Relaxed structures from a DFT study of these cases:
- solid Ga(hmds)2(C7H13N)H (C7H13N has SMILES C1CN2CCC1CC2); molecular crystal, 2 formula units per primitive cell
- gaseous Ga(hmds)2(C7H13N)H (C7H13N has SMILES C1CN2CCC1CC2); 2 formula units per primitive cell

They can include metastable forms, forms that only their symmetry keeps from distorting, and reference structures, such as a clean host or a free molecule. Many lattices were held, and may come from another functional.

The crystal (GaSi4C19H50N3), relaxed in rev-vdW-DF2 with the lattice free:
{"group": "P-1", "cell": {"a": 10.828, "b": 11.227, "c": 11.872, "alpha": 79.79, "beta": 84.58, "gamma": 87.45}, "sites": [["C", "2i", 0.0823, 0.3724, 0.2049], ["C", "2i", 0.0885, 0.6668, 0.0291], ["C", "2i", 0.1, 0.6056, 0.395], ["C", "2i", 0.1097, 0.1607, 0.1767], ["C", "2i", 0.129, 0.868, 0.3992], ["C", "2i", 0.1297, 0.2148, 0.3627], ["C", "2i", 0.1898, 0.8969, 0.0522], ["C", "2i", 0.1932, 0.1055, 0.7773], ["C", "2i", 0.2193, 0.4787, 0.8121], ["C", "2i", 0.2231, 0.3967, 0.188], ["C", "2i", 0.2419, 0.1964, 0.1256], ["C", "2i", 0.2709, 0.2116, 0.3285], ["C", "2i", 0.2943, 0.2745, 0.2028], ["C", "2i", 0.299, 0.4298, 0.5778], ["C", "2i", 0.3576, 0.7144, 0.3827], ["C", "2i", 0.3633, 0.9779, 0.6115], ["C", "2i", 0.3669, 0.6893, 0.9996], ["C", "2i", 0.4403, 0.9795, 0.8427], ["C", "2i", 0.4425, 0.6081, 0.682], ["Ga", "2i", 0.1285, 0.8011, 0.6907], ["H", "2i", 0.0018, 0.6094, 0.4289], ["H", "2i", 0.0047, 0.2896, 0.9715], ["H", "2i", 0.0318, 0.4286, 0.2621], ["H", "2i", 0.0332, 0.887, 0.4323], ["H", "2i", 0.0406, 0.3899, 0.1227], ["H", "2i", 0.0448, 0.1635, 0.1105], ["H", "2i", 0.0854, 0.5819, 0.9955], ["H", "2i", 0.0919, 0.9293, 0.0538], ["H", "2i", 0.0956, 0.9265, 0.6166], ["H", "2i", 0.0977, 0.1276, 0.4119], ["H", "2i", 0.1024, 0.2855, 0.4146], ["H", "2i", 0.1032, 0.6326, 0.3008], ["H", "2i", 0.1068, 0.6413, 0.1203], ["H", "2i", 0.1085, 0.0686, 0.2272], ["H", "2i", 0.1118, 0.1052, 0.7281], ["H", "2i", 0.1293, 0.4371, 0.8104], ["H", "2i", 0.1296, 0.8742, 0.3052], ["H", "2i", 0.133, 0.5108, 0.4146], ["H", "2i", 0.1587, 0.109, 0.8672], ["H", "2i", 0.1875, 0.9399, 0.4152], ["H", "2i", 0.2087, 0.8594, 0.1416], ["H", "2i", 0.2087, 0.5403, 0.8748], ["H", "2i", 0.2093, 0.3863, 0.5796], ["H", "2i", 0.2409, 0.2476, 0.0371], ["H", "2i", 0.2432, 0.1896, 0.7428], ["H", "2i", 0.2473, 0.449, 0.1017], ["H", "2i", 0.2483, 0.9758, 0.0232], ["H", "2i", 0.2494, 0.4507, 0.2508], ["H", "2i", 0.2857, 0.4055, 0.8438], ["H", "2i", 0.2932, 0.999, 0.5491], ["H", "2i", 0.3003, 0.1143, 0.1212], ["H", "2i", 0.3077, 0.1173, 0.3383], ["H", "2i", 0.3194, 0.2574, 0.3856], ["H", "2i", 0.3349, 0.4573, 0.4875], ["H", "2i", 0.3545, 0.7384, 0.2885], ["H", "2i", 0.3628, 0.6528, 0.0926], ["H", "2i", 0.3642, 0.36, 0.6179], ["H", "2i", 0.3859, 0.6125, 0.9534], ["H", "2i", 0.3941, 0.2881, 0.1793], ["H", "2i", 0.4096, 0.6276, 0.4003], ["H", "2i", 0.4115, 0.784, 0.4099], ["H", "2i", 0.4129, 0.8931, 0.5971], ["H", "2i", 0.4268, 0.9704, 0.9367], ["H", "2i", 0.4314, 0.0507, 0.5921], ["H", "2i", 0.4331, 0.6807, 0.734], ["H", "2i", 0.4469, 0.7491, 0.9786], ["H", "2i", 0.4797, 0.0693, 0.8087], ["H", "2i", 0.4895, 0.0891, 0.1783], ["H", "2i", 0.491, 0.645, 0.5981], ["H", "2i", 0.4989, 0.4658, 0.2746], ["N", "2i", 0.0595, 0.2433, 0.2575], ["N", "2i", 0.1908, 0.6777, 0.6053], ["N", "2i", 0.217, 0.8323, 0.8163], ["Si", "2i", 0.1941, 0.713, 0.4557], ["Si", "2i", 0.2165, 0.7734, 0.962], ["Si", "2i", 0.2832, 0.5558, 0.6656], ["Si", "2i", 0.2969, 0.9675, 0.7659]]}

A free molecule (19 C, 1 Ga, 50 H, 3 N and 4 Si atoms), relaxed in rev-vdW-DF2:
77
pbc="F F F"
H -4.494 -1.371 -1.148
H -5.173 0.258 -0.966
H -2.369 -0.668 -4.12
H -3.137 -1.98 -3.205
H -4.065 2.149 -2.353
H -3.158 1.744 -3.822
H -4.749 -0.102 -3.372
H -3.264 1.068 0.162
H -2.893 -0.638 0.446
H -1.61 -1.787 -1.444
H -0.638 -0.754 -2.511
H -1.125 1.547 -2.648
H -1.961 2.37 -1.311
H 2.396 1.403 2.013
H 1.087 2.613 2.053
H 1.975 2.215 3.538
H 2.246 -0.927 4.014
H 0.745 -1.413 4.84
H 1.519 0.133 5.239
H -1.85 0.539 4.335
H -1.669 1.891 3.19
H -0.802 1.921 4.745
H 0.483 -4.358 2.564
H 1.498 -3.38 1.48
H 1.449 -3.015 3.216
H -2.622 -2.652 0.498
H -1.877 -4.093 1.194
H -1.122 -3.327 -0.202
H -2.727 -1.733 3.348
H -1.362 -1.858 4.476
H -2.05 -3.328 3.757
H 3.062 -0.639 -3.43
H 4.235 -1.506 -2.418
H 4.268 0.267 -2.484
H 1.045 -2.347 -2.299
H 0.66 -2.442 -0.562
H 2.171 -3.136 -1.173
H 4.044 0.021 0.757
H 4.092 -1.74 0.491
H 2.765 -1.019 1.437
H -0.186 3.71 -1.429
H 1.332 4.627 -1.412
H 0.749 3.845 0.076
H 3.569 2.813 0.238
H 3.969 3.614 -1.299
H 4.375 1.901 -1.058
H 0.948 2.064 -3.836
H 2.663 1.603 -3.847
H 2.205 3.319 -3.756
H -0.803 2.042 0.657
N -0.157 -0.551 1.715
N 1.323 0.703 -0.938
C -4.266 -0.296 -1.254
C -2.755 -0.95 -3.126
C -3.33 1.444 -2.776
C -3.877 0.011 -2.709
C -3.086 0.104 -0.34
C -1.633 -0.882 -2.06
C -2.001 1.501 -1.983
C 1.556 1.789 2.61
C 1.286 -0.559 4.411
C -1.133 1.265 3.922
C 0.838 -3.334 2.36
C -1.652 -3.113 0.736
C -1.788 -2.275 3.553
C 3.599 -0.606 -2.469
C 1.47 -2.291 -1.284
C 3.421 -0.868 0.566
C 0.832 3.727 -1.014
C 3.614 2.669 -0.854
C 1.938 2.305 -3.412
N -1.836 0.276 -1.141
Si 0.342 0.424 3.1
Si -0.636 -2.192 2.051
Si 2.399 -0.675 -1.008
Si 1.895 2.252 -1.522
Ga -0.208 0.658 0.211
